Relaxed structures from a DFT study of interstitial O in a stack of monoclinic HfO2(010) between TiN(001) electrodes with 3.7 more O per nm²

They can include metastable forms and reference structures, such as a clean host or a free molecule. Learned potentials proposed many of the starting structures, and made any amorphous part.

A periodic cell (Hf56N60O121Ti60), relaxed in r2SCAN:
297
Lattice="10.59 0 0 3.6134 10.0883 0 -0.6001 1.0899 30.2853" pbc="T T T"
N 2.916 3.756 0.047
N 3.512 7.968 0.04
N 4.668 1.211 0.071
N 11.123 2.067 0.06
N 6.993 2.912 0.061
N 9.38 4.544 0.083
N 5.287 5.443 0.134
N 11.782 6.216 0.063
N 7.644 7.101 0.076
N 10.003 8.757 0.108
N 5.904 9.661 0.068
Ti 8.776 0.345 2.095
N 6.709 0.79 2.102
N 2.596 1.642 2.097
Ti 11.138 2.044 2.119
N 9.075 2.472 2.082
Ti 7.009 2.921 2.124
N 4.94 3.325 2.084
Ti 2.878 3.747 2.149
N 11.444 4.151 2.101
Ti 9.379 4.579 2.144
N 7.325 5.023 2.113
N 3.222 5.846 2.105
N 9.698 6.662 2.103
N 5.589 7.543 2.093
N 12.062 8.323 2.074
N 7.956 9.203 2.13
Ti 5.911 9.646 2.147
N 3.856 10.038 2.066
Ti 4.65 1.216 2.156
Ti 5.283 5.429 2.175
Ti 11.752 6.216 2.161
Ti 7.645 7.116 2.169
Ti 3.528 7.957 2.151
Ti 10.014 8.752 2.16
N 8.892 0.146 4.053
Ti 9.116 2.508 4.132
N 6.88 3.109 4.09
Ti 6.705 0.766 4.187
Ti 2.584 1.641 4.23
Ti 4.926 3.332 4.239
Ti 9.693 6.664 4.235
Ti 5.592 7.54 4.226
N 3.539 7.933 4.25
Ti 12.065 8.318 4.233
N 4.671 1.21 4.268
N 11.109 2.059 4.269
N 2.902 3.741 4.257
Ti 11.456 4.162 4.303
N 9.384 4.555 4.269
Ti 7.324 5.03 4.29
N 5.265 5.439 4.259
Ti 3.216 5.846 4.264
N 11.75 6.25 4.264
N 7.643 7.106 4.26
N 10.01 8.79 4.274
Ti 7.945 9.197 4.308
N 5.901 9.628 4.254
Ti 3.866 10.033 4.281
O 7.942 1.645 5.302
Ti 5.279 5.414 6.344
Ti 4.649 1.228 6.394
N 2.594 1.64 6.437
Ti 0.544 2.074 6.438
Ti 7.016 2.886 6.433
N 4.978 3.311 6.402
Ti 2.912 3.752 6.366
N 11.464 4.182 6.444
Ti 9.399 4.565 6.406
N 7.33 4.96 6.443
N 3.219 5.861 6.421
Ti 11.754 6.276 6.372
N 9.692 6.667 6.436
Ti 7.626 7.091 6.353
N 5.586 7.526 6.394
Ti 3.529 7.968 6.354
N 12.06 8.38 6.421
Ti 10.006 8.761 6.403
N 7.943 9.193 6.436
Ti 5.901 9.616 6.366
N 3.821 10.062 6.432
Ti 8.754 0.35 6.465
N 6.566 0.666 6.672
N 9.242 2.586 6.748
N 2.924 3.772 8.416
N 7.621 7.072 8.397
N 3.544 7.97 8.432
N 8.766 0.334 8.468
N 4.61 1.226 8.489
N 6.991 2.873 8.473
N 9.413 4.591 8.534
N 5.265 5.435 8.464
N 11.735 6.308 8.471
N 9.994 8.727 8.535
N 5.898 9.625 8.459
Ti 6.7 0.824 8.632
Ti 2.574 1.591 8.605
N 0.595 2.081 8.567
Ti 11.53 4.239 8.602
Ti 7.285 4.947 8.604
Ti 3.27 5.955 8.573
Ti 9.638 6.616 8.608
Ti 7.95 9.22 8.561
Ti 3.835 9.977 8.597
Ti 9.163 2.553 8.714
Ti 4.86 3.337 8.674
Ti 5.68 7.505 8.655
Ti 11.967 8.347 8.754
O 4.799 3.288 10.479
O 7.293 4.518 10.511
O 3.217 6.377 10.479
O 9.251 6.652 10.489
O 5.804 7.588 10.465
O 8.168 9.329 10.536
O 6.996 0.913 10.628
O 2.393 1.506 10.581
O 1.254 4.263 10.555
O 11.742 8.552 10.641
O 3.621 9.851 10.576
O 9.42 2.253 10.651
Hf 0.759 2.48 11.437
Hf 6.394 2.734 11.463
Hf 4.204 8.032 11.487
Hf 9.789 8.371 11.459
Hf 12.433 10.478 11.668
Hf 7.114 10.472 11.912
Hf 2.559 5.251 12.012
Hf 8.078 5.628 11.991
O 5.066 1.507 12.569
O 10.283 1.435 12.825
O 4.129 6.533 12.817
O 5.647 9.159 12.795
O 9.555 6.82 12.858
O 7.672 1.711 13.033
O 1.135 3.925 13.011
O 6.525 4.1 12.993
O 9.091 4.289 13.047
O 2.977 9.045 12.985
O 10.984 9.27 12.958
O 3.758 4.085 13.113
O 8.345 9.154 13.073
O 2.322 1.574 13.168
O 12.16 6.507 13.2
O 6.85 6.605 13.199
Hf 5.238 5.389 14.027
Hf 10.555 5.442 14.04
Hf 9.727 10.521 14.043
Hf 4.417 10.404 14.053
Hf 2.568 3.146 14.523
Hf 7.917 3.226 14.47
Hf 7.061 8.188 14.473
Hf 12.328 8.208 14.46
O 6.234 2.118 15.174
O 5.387 7.112 15.204
O 0.932 2.012 15.268
O 10.711 7.117 15.253
O 3.175 9.551 15.522
O 5.855 9.573 15.533
O 8.504 9.599 15.543
O 1.378 4.541 15.576
O 4.043 4.53 15.579
O 9.342 4.536 15.556
O 6.694 4.562 15.588
O 11.132 9.612 15.553
O 3.595 2.038 15.867
O 8.849 2.063 15.865
O 2.724 7.099 15.866
O 8.027 7.118 15.877
Hf 10.542 3.135 16.623
Hf 5.26 3.155 16.629
Hf 4.405 8.168 16.612
Hf 9.71 8.206 16.62
Hf 7.114 10.453 17.047
Hf 2.648 5.416 17.056
Hf 7.951 5.422 17.067
Hf 12.395 10.467 17.056
O 5.193 1.439 17.76
O 10.463 1.44 17.777
O 4.343 6.483 17.769
O 9.638 6.495 17.771
O 1.215 4.027 18.096
O 6.513 4.033 18.107
O 5.672 9.073 18.074
O 10.97 9.084 18.088
O 3.864 4.02 18.169
O 9.154 4.029 18.171
O 3.02 9.066 18.154
O 8.318 9.07 18.162
O 2.544 1.439 18.488
O 7.835 1.451 18.497
O 6.993 6.489 18.497
O 12.292 6.485 18.499
Hf 5.29 5.411 19.209
Hf 10.585 5.415 19.204
Hf 4.452 10.453 19.194
Hf 9.748 10.465 19.207
Hf 2.588 3.148 19.632
Hf 7.885 3.16 19.645
Hf 7.046 8.201 19.629
Hf 12.341 8.197 19.635
O 0.889 2.074 20.343
O 5.343 7.124 20.34
O 10.635 7.128 20.339
O 6.179 2.085 20.351
O 1.367 4.529 20.75
O 4.018 4.543 20.676
O 9.317 4.546 20.685
O 3.182 9.584 20.668
O 5.823 9.579 20.732
O 8.472 9.593 20.669
O 11.121 9.586 20.743
O 6.664 4.54 20.764
O 3.53 2.085 21.079
O 8.851 2.084 21.063
O 2.699 7.118 21.067
O 7.994 7.129 21.067
Hf 10.532 3.146 21.784
Hf 5.223 3.161 21.792
Hf 4.385 8.189 21.772
Hf 9.687 8.197 21.782
Hf 2.626 5.407 22.22
Hf 7.93 5.445 22.227
Hf 7.076 10.458 22.211
Hf 12.386 10.478 22.217
O -0.126 1.462 22.977
O 5.128 1.487 22.971
O 4.309 6.493 22.961
O 9.61 6.515 22.971
O 1.204 4.002 23.285
O 3.833 4.012 23.294
O 6.484 4.038 23.306
O 9.161 4.061 23.317
O 2.995 9.078 23.284
O 5.641 9.051 23.251
O 8.293 9.083 23.257
O 10.958 9.072 23.263
O 7.793 1.511 23.575
O 1.623 6.498 23.582
O 6.947 6.503 23.63
O 2.489 1.406 23.667
Hf 9.768 10.466 24.315
Hf 5.277 5.423 24.366
Hf 10.596 5.406 24.375
Hf 4.42 10.386 24.374
Hf 2.612 3.091 24.797
Hf 7.923 3.207 24.79
Hf 7.094 8.226 24.811
Hf 12.372 8.174 24.797
O 5.485 7.01 25.634
O 10.77 7.105 25.637
O 6.401 1.951 25.671
O 8.576 9.527 25.722
O 1.048 1.817 25.814
O 3.992 4.457 25.763
O 3.244 9.321 25.794
O 5.81 9.517 25.848
O 11.2 9.693 25.829
O 1.348 4.342 25.878
O 9.361 4.567 25.853
O 9.034 2.086 26.024
O 6.688 4.451 26.041
O 2.783 6.789 25.97
O 8.211 7.072 26.008
O 3.647 2.018 26.274
Hf 9.775 8.361 26.817
Hf 5.22 3.129 26.926
Hf 4.256 7.978 26.851
Hf 10.502 3.145 27.175
Hf 8.132 5.583 27.35
Hf 7.966 1.052 27.409
Hf 2.536 5.25 27.367
Hf 5.912 10.882 27.392
O 9.924 1.253 28.205
O 1.725 2.623 28.234
O 8.697 3.737 28.24
O 11.173 5.063 28.194
O 6.327 2.007 28.259
O 4.15 4.286 28.291
O 6.514 6.052 28.337
O 3.06 6.962 28.349
O 9.108 7.246 28.347
O 5.024 9.1 28.322
O 11.093 9.346 28.275
O 7.52 10.335 28.352
Ti 10.93 5.261 30.082
Ti 6.611 6.12 30.147
Ti 3.163 11.104 30.114
Ti 8.51 3.636 30.223
Ti 4.34 4.364 30.237
Ti 2.679 6.986 30.247
Ti 5.023 8.706 30.244
Ti 11.414 9.36 30.205
Ti 7.46 10.28 30.154
N 8.152 1.42 30.275
Ti 6.122 1.913 30.254
Ti 1.959 2.688 30.251
Ti 9.061 7.674 30.257

A periodic cell (Hf56N60O121Ti60), relaxed in r2SCAN:
297
Lattice="10.59 0 0 3.6134 10.0883 0 -0.6001 1.0899 30.2853" pbc="T T T"
N 8.734 0.37 0.007
N 6.98 2.928 0.05
N 2.899 3.786 0.039
N 4.659 1.237 0.087
N 11.127 2.086 0.054
N 9.367 4.583 0.068
N 5.276 5.467 0.135
N 11.77 6.244 0.061
N 7.636 7.127 0.073
N 3.5 8.003 0.052
N 9.993 8.793 0.12
N 5.881 9.695 0.071
N 9.06 2.5 2.038
Ti 8.761 0.399 2.13
N 6.698 0.819 2.101
N 2.585 1.669 2.099
Ti 11.114 2.091 2.128
Ti 6.999 2.932 2.131
N 4.937 3.348 2.093
Ti 2.874 3.783 2.15
N 11.432 4.183 2.099
Ti 9.375 4.592 2.126
N 7.309 5.036 2.114
N 3.212 5.881 2.101
N 9.688 6.699 2.097
N 5.575 7.571 2.088
N 12.052 8.373 2.094
N 7.944 9.23 2.125
N 3.828 10.073 2.097
Ti 4.647 1.22 2.164
Ti 5.268 5.469 2.168
Ti 11.746 6.254 2.16
Ti 7.632 7.141 2.163
Ti 3.511 7.983 2.157
Ti 9.998 8.811 2.169
Ti 5.885 9.67 2.152
Ti 9.05 2.507 4.041
Ti 2.579 1.661 4.231
N 6.977 2.941 4.225
Ti 4.929 3.338 4.202
N 2.878 3.766 4.243
N 9.368 4.633 4.225
N 5.255 5.452 4.248
Ti 3.204 5.869 4.249
Ti 9.689 6.713 4.222
N 7.632 7.138 4.241
Ti 5.576 7.568 4.203
N 3.523 7.971 4.248
Ti 12.06 8.391 4.213
N 5.893 9.651 4.248
N 8.762 0.414 4.278
Ti 6.73 0.843 4.288
N 4.646 1.24 4.253
N 11.096 2.084 4.29
Ti 11.408 4.158 4.302
Ti 7.311 5.021 4.274
N 11.744 6.283 4.252
N 10.009 8.821 4.259
Ti 7.958 9.243 4.273
Ti 3.824 10.089 4.308
O 8.789 2.921 6.014
Ti 6.81 2.974 6.341
Ti 2.926 3.777 6.339
Ti 9.388 4.804 6.334
Ti 5.249 5.47 6.332
Ti 7.616 7.145 6.329
N 6.76 0.839 6.409
Ti 4.623 1.224 6.363
N 2.624 1.637 6.427
Ti 0.673 2.007 6.415
N 4.906 3.355 6.389
N 11.396 4.151 6.418
N 7.296 5.046 6.403
N 3.202 5.865 6.413
Ti 11.769 6.312 6.364
N 9.696 6.741 6.409
N 5.588 7.541 6.383
Ti 3.544 7.942 6.352
N 12.066 8.328 6.41
Ti 10.003 8.751 6.356
N 7.974 9.229 6.42
Ti 5.92 9.612 6.353
N 3.881 10.001 6.428
Ti 12.403 10.295 6.409
N 9.357 2.044 6.944
N 4.666 1.223 8.448
N 7.038 2.881 8.388
N 2.92 3.776 8.406
N 9.398 4.555 8.447
N 7.633 7.109 8.382
N 3.552 7.955 8.431
Ti 6.792 0.844 8.526
Ti 7.29 4.923 8.534
N 5.263 5.444 8.452
N 11.727 6.293 8.468
N 10.012 8.771 8.484
N 5.936 9.624 8.458
N 12.387 10.329 8.525
Ti 2.575 1.578 8.613
N 0.631 2.064 8.631
Ti 11.518 4.202 8.565
Ti 3.26 5.957 8.583
Ti 9.634 6.636 8.592
Ti 7.997 9.264 8.566
Ti 3.823 9.96 8.595
Ti 4.848 3.349 8.654
Ti 5.708 7.514 8.669
Ti 9.152 2.582 8.847
Ti 11.965 8.347 8.787
O 4.8 3.281 10.456
O 7.325 4.458 10.489
O 3.218 6.378 10.485
O 9.246 6.62 10.476
O 5.824 7.576 10.477
O 8.203 9.323 10.536
O 7.047 0.978 10.559
O 2.45 1.486 10.584
O 1.265 4.243 10.555
O 3.634 9.822 10.596
O 9.461 2.234 10.687
O 11.707 8.529 10.659
Hf 0.818 2.454 11.445
Hf 6.379 2.715 11.456
Hf 4.222 8.02 11.502
Hf 9.778 8.32 11.491
Hf 12.435 10.461 11.666
Hf 7.125 10.437 11.918
Hf 2.558 5.24 12.009
Hf 8.066 5.584 11.977
O 5.069 1.478 12.568
O 10.294 1.415 12.824
O 4.123 6.518 12.828
O 5.652 9.139 12.808
O 9.541 6.782 12.861
O 7.673 1.69 13.026
O 1.144 3.909 13.015
O 6.532 4.089 12.985
O 9.095 4.262 13.045
O 2.975 9.026 12.99
O 10.982 9.257 12.957
O 3.763 4.066 13.104
O 8.351 9.121 13.078
O 2.319 1.563 13.151
O 12.151 6.494 13.194
O 6.849 6.586 13.191
Hf 5.241 5.372 14.025
Hf 10.555 5.417 14.04
Hf 9.732 10.502 14.049
Hf 4.415 10.391 14.057
Hf 2.574 3.134 14.521
Hf 7.922 3.206 14.465
Hf 7.061 8.162 14.477
Hf 12.33 8.188 14.461
O 6.237 2.103 15.171
O 5.389 7.091 15.207
O 10.708 7.101 15.248
O 0.941 1.997 15.268
O 3.178 9.537 15.525
O 5.859 9.554 15.535
O 8.506 9.582 15.543
O 1.382 4.525 15.576
O 4.045 4.514 15.576
O 6.698 4.544 15.585
O 9.345 4.519 15.556
O 11.136 9.596 15.552
O 3.601 2.02 15.861
O 8.855 2.046 15.861
O 2.727 7.084 15.866
O 8.03 7.1 15.879
Hf 5.263 3.142 16.628
Hf 10.546 3.122 16.624
Hf 4.409 8.156 16.614
Hf 9.713 8.191 16.621
Hf 7.116 10.439 17.047
Hf 2.651 5.403 17.058
Hf 7.954 5.406 17.068
Hf 12.398 10.453 17.057
O 5.197 1.428 17.758
O 10.465 1.428 17.778
O 4.345 6.471 17.769
O 9.641 6.481 17.771
O 1.218 4.017 18.096
O 6.516 4.022 18.106
O 5.674 9.062 18.076
O 10.972 9.073 18.088
O 3.868 4.008 18.167
O 9.158 4.016 18.171
O 3.023 9.054 18.154
O 8.322 9.058 18.162
O 2.548 1.43 18.487
O 7.838 1.441 18.496
O 6.998 6.478 18.498
O 12.295 6.475 18.499
Hf 5.294 5.403 19.21
Hf 10.589 5.407 19.206
Hf 4.456 10.444 19.197
Hf 9.752 10.456 19.208
Hf 2.592 3.138 19.633
Hf 7.888 3.151 19.647
Hf 7.05 8.192 19.631
Hf 12.345 8.188 19.637
O 0.893 2.066 20.343
O 5.346 7.117 20.34
O 10.639 7.121 20.34
O 6.182 2.077 20.352
O 1.371 4.522 20.75
O 4.022 4.536 20.675
O 9.32 4.539 20.684
O 3.185 9.578 20.668
O 5.828 9.572 20.733
O 8.475 9.587 20.669
O 11.126 9.579 20.742
O 6.668 4.533 20.764
O 3.535 2.078 21.079
O 8.855 2.078 21.062
O 2.704 7.112 21.066
O 7.999 7.124 21.067
Hf 10.536 3.141 21.786
Hf 5.226 3.157 21.794
Hf 4.39 8.186 21.774
Hf 9.691 8.194 21.784
Hf 2.629 5.402 22.221
Hf 7.933 5.441 22.229
Hf 7.079 10.453 22.215
Hf 12.389 10.474 22.22
O -0.123 1.459 22.977
O 5.131 1.486 22.976
O 4.312 6.491 22.961
O 9.614 6.512 22.971
O 1.205 4.001 23.286
O 3.835 4.009 23.293
O 6.486 4.037 23.308
O 9.164 4.058 23.315
O 3.001 9.075 23.284
O 5.646 9.051 23.253
O 8.299 9.081 23.26
O 10.962 9.073 23.263
O 7.795 1.514 23.575
O 1.629 6.497 23.581
O 6.951 6.503 23.629
O 2.492 1.408 23.666
Hf 9.775 10.467 24.318
Hf 5.281 5.425 24.368
Hf 10.6 5.407 24.377
Hf 4.426 10.386 24.377
Hf 2.61 3.093 24.799
Hf 7.927 3.211 24.793
Hf 7.103 8.223 24.818
Hf 12.382 8.17 24.799
O 5.492 7.013 25.634
O 10.781 7.105 25.638
O 6.416 1.946 25.691
O 8.584 9.531 25.727
O 1.052 1.82 25.814
O 3.991 4.462 25.761
O 9.357 4.574 25.847
O 3.253 9.321 25.794
O 11.211 9.692 25.824
O 1.348 4.348 25.881
O 5.819 9.52 25.852
O 9.044 2.087 26.016
O 6.685 4.455 26.04
O 2.796 6.79 25.97
O 8.224 7.071 26.006
O 3.651 2.025 26.271
Hf 9.786 8.365 26.816
Hf 5.212 3.146 26.929
Hf 4.266 7.982 26.855
Hf 10.486 3.163 27.18
Hf 7.95 1.064 27.394
Hf 2.532 5.258 27.375
Hf 8.128 5.586 27.363
Hf 5.907 10.896 27.391
O 9.904 1.268 28.214
O 1.721 2.643 28.232
O 8.699 3.753 28.227
O 11.162 5.089 28.188
O 6.317 2.021 28.262
O 4.145 4.298 28.294
O 6.504 6.074 28.333
O 3.049 6.984 28.348
O 9.099 7.273 28.345
O 5.016 9.123 28.322
O 11.082 9.374 28.281
O 7.511 10.368 28.365
Ti 10.92 5.292 30.074
Ti 6.603 6.14 30.146
Ti 3.147 11.14 30.109
Ti 6.127 1.952 30.233
Ti 1.926 2.715 30.244
Ti 2.664 7.013 30.237
Ti 9.05 7.693 30.243
Ti 5.006 8.738 30.243
Ti 11.399 9.415 30.233
Ti 7.454 10.311 30.167
Ti 8.489 3.645 30.272
Ti 4.339 4.378 30.258

A periodic cell (Hf56N60O121Ti60), relaxed in r2SCAN:
297
Lattice="10.59 0 0 3.6134 10.0883 0 -0.6001 1.0899 30.2853" pbc="T T T"
N 8.744 0.358 0.003
N 11.138 2.056 0.046
N 2.916 3.768 0.036
N 4.664 1.218 0.087
N 7.008 2.902 0.07
N 9.366 4.56 0.071
N 5.286 5.448 0.14
N 11.782 6.223 0.055
N 7.645 7.107 0.07
N 3.512 7.972 0.051
N 10.002 8.762 0.12
N 5.906 9.669 0.056
Ti 8.774 0.346 2.115
N 6.71 0.8 2.105
N 2.615 1.642 2.075
Ti 11.138 2.061 2.096
N 9.069 2.472 2.081
N 4.957 3.321 2.105
Ti 2.908 3.741 2.147
N 11.449 4.164 2.104
Ti 9.38 4.584 2.126
N 7.309 5.015 2.112
N 3.224 5.856 2.108
N 9.697 6.689 2.085
N 5.586 7.545 2.092
N 12.058 8.353 2.092
N 7.957 9.211 2.126
Ti 5.898 9.644 2.144
N 3.84 10.029 2.063
Ti 4.674 1.208 2.158
Ti 7.005 2.928 2.153
Ti 5.272 5.438 2.174
Ti 11.748 6.26 2.155
Ti 7.64 7.109 2.17
Ti 3.521 7.951 2.153
Ti 10.008 8.793 2.167
N 0.672 1.838 4.055
Ti 9.046 2.425 4.129
N 9.255 4.797 4.094
Ti 4.962 3.321 4.231
Ti 11.465 4.189 4.215
Ti 9.688 6.722 4.25
Ti 5.581 7.535 4.226
Ti 12.063 8.38 4.221
N 5.906 9.617 4.246
N 8.765 0.389 4.262
Ti 6.702 0.786 4.284
N 4.655 1.221 4.264
Ti 2.618 1.631 4.252
N 7.039 2.893 4.275
N 2.891 3.753 4.257
Ti 7.3 5.009 4.287
N 5.271 5.427 4.268
Ti 3.235 5.867 4.295
N 11.752 6.255 4.263
N 7.631 7.122 4.252
N 3.526 7.947 4.255
N 10.01 8.792 4.271
Ti 7.958 9.217 4.288
Ti 3.843 10.012 4.26
O 10.236 3.278 5.298
Ti 7.633 7.086 6.341
Ti 8.754 0.36 6.443
N 6.693 0.783 6.442
Ti 4.646 1.24 6.373
N 2.569 1.648 6.427
Ti 7.014 2.877 6.418
N 4.958 3.325 6.409
Ti 2.912 3.758 6.391
Ti 9.39 4.568 6.42
N 7.346 4.976 6.436
Ti 5.275 5.423 6.362
N 3.231 5.875 6.43
Ti 11.752 6.303 6.391
N 9.687 6.659 6.423
N 5.587 7.53 6.391
Ti 3.533 7.968 6.367
N 12.06 8.369 6.421
Ti 10.011 8.783 6.379
N 7.955 9.212 6.424
Ti 5.897 9.629 6.354
N 3.838 10.071 6.428
Ti 0.529 2.048 6.46
N 8.93 2.346 6.743
N 11.587 4.306 6.653
N 7.622 7.095 8.392
N 3.542 7.981 8.434
N 8.757 0.31 8.501
N 4.629 1.22 8.46
N 0.564 2.063 8.505
N 6.966 2.868 8.519
N 2.933 3.765 8.452
N 9.391 4.579 8.489
N 5.277 5.433 8.464
N 11.723 6.333 8.508
N 9.993 8.766 8.492
N 5.906 9.623 8.456
Ti 6.715 0.824 8.604
Ti 2.574 1.605 8.581
Ti 11.514 4.281 8.635
Ti 7.276 4.916 8.598
Ti 3.273 5.956 8.562
Ti 9.628 6.645 8.59
Ti 7.96 9.25 8.557
Ti 3.817 9.958 8.613
Ti 9.131 2.5 8.696
Ti 4.862 3.333 8.69
Ti 5.703 7.516 8.658
Ti 11.964 8.359 8.779
O 4.791 3.28 10.494
O 7.302 4.524 10.513
O 3.228 6.384 10.488
O 9.245 6.662 10.482
O 5.814 7.584 10.467
O 8.165 9.339 10.526
O 6.984 0.9 10.599
O 2.363 1.505 10.567
O 9.419 2.237 10.647
O 1.256 4.259 10.584
O 11.719 8.544 10.649
O 3.622 9.838 10.583
Hf 6.414 2.735 11.434
Hf 0.758 2.482 11.472
Hf 4.216 8.025 11.496
Hf 9.773 8.371 11.473
Hf 12.427 10.473 11.66
Hf 7.11 10.486 11.898
Hf 2.563 5.257 12.017
Hf 8.077 5.632 11.99
O 5.068 1.507 12.558
O 10.266 1.432 12.838
O 4.128 6.536 12.833
O 5.649 9.165 12.796
O 9.549 6.823 12.865
O 7.665 1.711 13.015
O 1.133 3.929 13.031
O 6.527 4.096 12.983
O 9.095 4.29 13.043
O 2.974 9.043 12.983
O 10.98 9.272 12.96
O 2.303 1.588 13.148
O 3.758 4.086 13.117
O 8.337 9.158 13.064
O 12.156 6.51 13.2
O 6.846 6.606 13.197
Hf 5.243 5.382 14.028
Hf 10.554 5.444 14.043
Hf 9.722 10.525 14.035
Hf 4.414 10.401 14.054
Hf 2.569 3.149 14.526
Hf 7.919 3.222 14.46
Hf 7.061 8.188 14.471
Hf 12.329 8.208 14.461
O 6.238 2.117 15.17
O 5.393 7.108 15.208
O 0.938 2.008 15.271
O 10.714 7.116 15.257
O 3.177 9.549 15.522
O 5.856 9.572 15.531
O 8.504 9.597 15.537
O 1.38 4.54 15.582
O 4.046 4.527 15.582
O 9.343 4.532 15.553
O 6.699 4.559 15.583
O 11.133 9.612 15.553
O 3.601 2.032 15.86
O 8.852 2.06 15.859
O 2.727 7.097 15.866
O 8.031 7.116 15.873
Hf 10.543 3.133 16.623
Hf 5.263 3.152 16.627
Hf 4.407 8.164 16.612
Hf 9.712 8.207 16.619
Hf 7.115 10.451 17.046
Hf 2.651 5.415 17.058
Hf 7.954 5.421 17.065
Hf 12.395 10.466 17.054
O 5.195 1.437 17.759
O 10.462 1.44 17.779
O 4.343 6.482 17.772
O 9.639 6.494 17.771
O 1.217 4.025 18.099
O 6.516 4.032 18.105
O 5.673 9.071 18.074
O 10.971 9.082 18.09
O 3.867 4.017 18.169
O 9.156 4.028 18.17
O 3.021 9.066 18.154
O 8.319 9.069 18.16
O 2.545 1.439 18.486
O 7.835 1.45 18.495
O 6.995 6.487 18.496
O 12.293 6.484 18.5
Hf 5.293 5.409 19.209
Hf 10.587 5.415 19.204
Hf 4.453 10.451 19.194
Hf 9.75 10.463 19.207
Hf 2.591 3.146 19.632
Hf 7.888 3.158 19.645
Hf 7.049 8.199 19.63
Hf 12.344 8.196 19.636
O 0.893 2.071 20.345
O 5.347 7.121 20.342
O 10.638 7.126 20.341
O 6.182 2.083 20.351
O 4.021 4.54 20.677
O 9.32 4.543 20.686
O 3.185 9.582 20.669
O 5.826 9.577 20.732
O 8.475 9.591 20.669
O 11.124 9.585 20.743
O 1.37 4.527 20.751
O 6.668 4.538 20.764
O 3.534 2.082 21.079
O 8.854 2.082 21.062
O 2.702 7.116 21.067
O 7.998 7.127 21.068
Hf 10.536 3.144 21.785
Hf 5.226 3.159 21.793
Hf 4.389 8.187 21.773
Hf 9.69 8.195 21.783
Hf 2.629 5.404 22.22
Hf 7.934 5.442 22.228
Hf 7.079 10.456 22.212
Hf 12.389 10.476 22.218
O -0.123 1.46 22.979
O 5.131 1.486 22.973
O 4.312 6.492 22.963
O 9.614 6.513 22.973
O 1.207 3.999 23.288
O 3.836 4.01 23.296
O 6.487 4.036 23.308
O 9.164 4.06 23.319
O 5.645 9.05 23.252
O 2.999 9.076 23.284
O 8.297 9.082 23.259
O 10.962 9.071 23.263
O 7.796 1.512 23.575
O 1.627 6.495 23.583
O 6.95 6.5 23.63
O 2.492 1.405 23.667
Hf 9.774 10.467 24.316
Hf 5.279 5.42 24.367
Hf 10.6 5.403 24.378
Hf 4.424 10.385 24.375
Hf 2.614 3.088 24.8
Hf 7.927 3.205 24.793
Hf 7.102 8.221 24.812
Hf 12.379 8.168 24.798
O 5.492 7.006 25.634
O 10.776 7.103 25.637
O 6.412 1.945 25.682
O 8.584 9.527 25.724
O 1.053 1.812 25.818
O 3.994 4.455 25.765
O 3.253 9.315 25.793
O 5.819 9.513 25.849
O 11.21 9.69 25.826
O 1.351 4.338 25.883
O 9.364 4.566 25.856
O 9.042 2.084 26.023
O 6.691 4.45 26.044
O 2.789 6.784 25.975
O 8.218 7.07 26.011
O 3.654 2.015 26.274
Hf 9.787 8.364 26.815
Hf 5.218 3.133 26.933
Hf 4.262 7.973 26.851
Hf 10.498 3.146 27.18
Hf 7.961 1.05 27.404
Hf 2.538 5.241 27.378
Hf 8.13 5.581 27.354
Hf 5.919 10.874 27.391
O 9.915 1.254 28.212
O 1.74 2.629 28.227
O 8.695 3.737 28.242
O 11.169 5.062 28.195
O 6.324 2.007 28.264
O 4.156 4.285 28.299
O 6.513 6.047 28.341
O 9.108 7.257 28.345
O 5.027 9.097 28.322
O 11.089 9.355 28.28
O 3.059 6.966 28.351
O 7.524 10.343 28.361
Ti 10.939 5.271 30.095
Ti 3.163 11.118 30.124
Ti 6.138 1.93 30.248
Ti 1.971 2.681 30.213
Ti 8.485 3.629 30.226
Ti 6.622 6.121 30.154
Ti 2.672 6.99 30.23
Ti 9.055 7.697 30.227
Ti 5.016 8.701 30.244
Ti 11.412 9.383 30.235
Ti 7.453 10.282 30.168
Ti 4.348 4.376 30.27
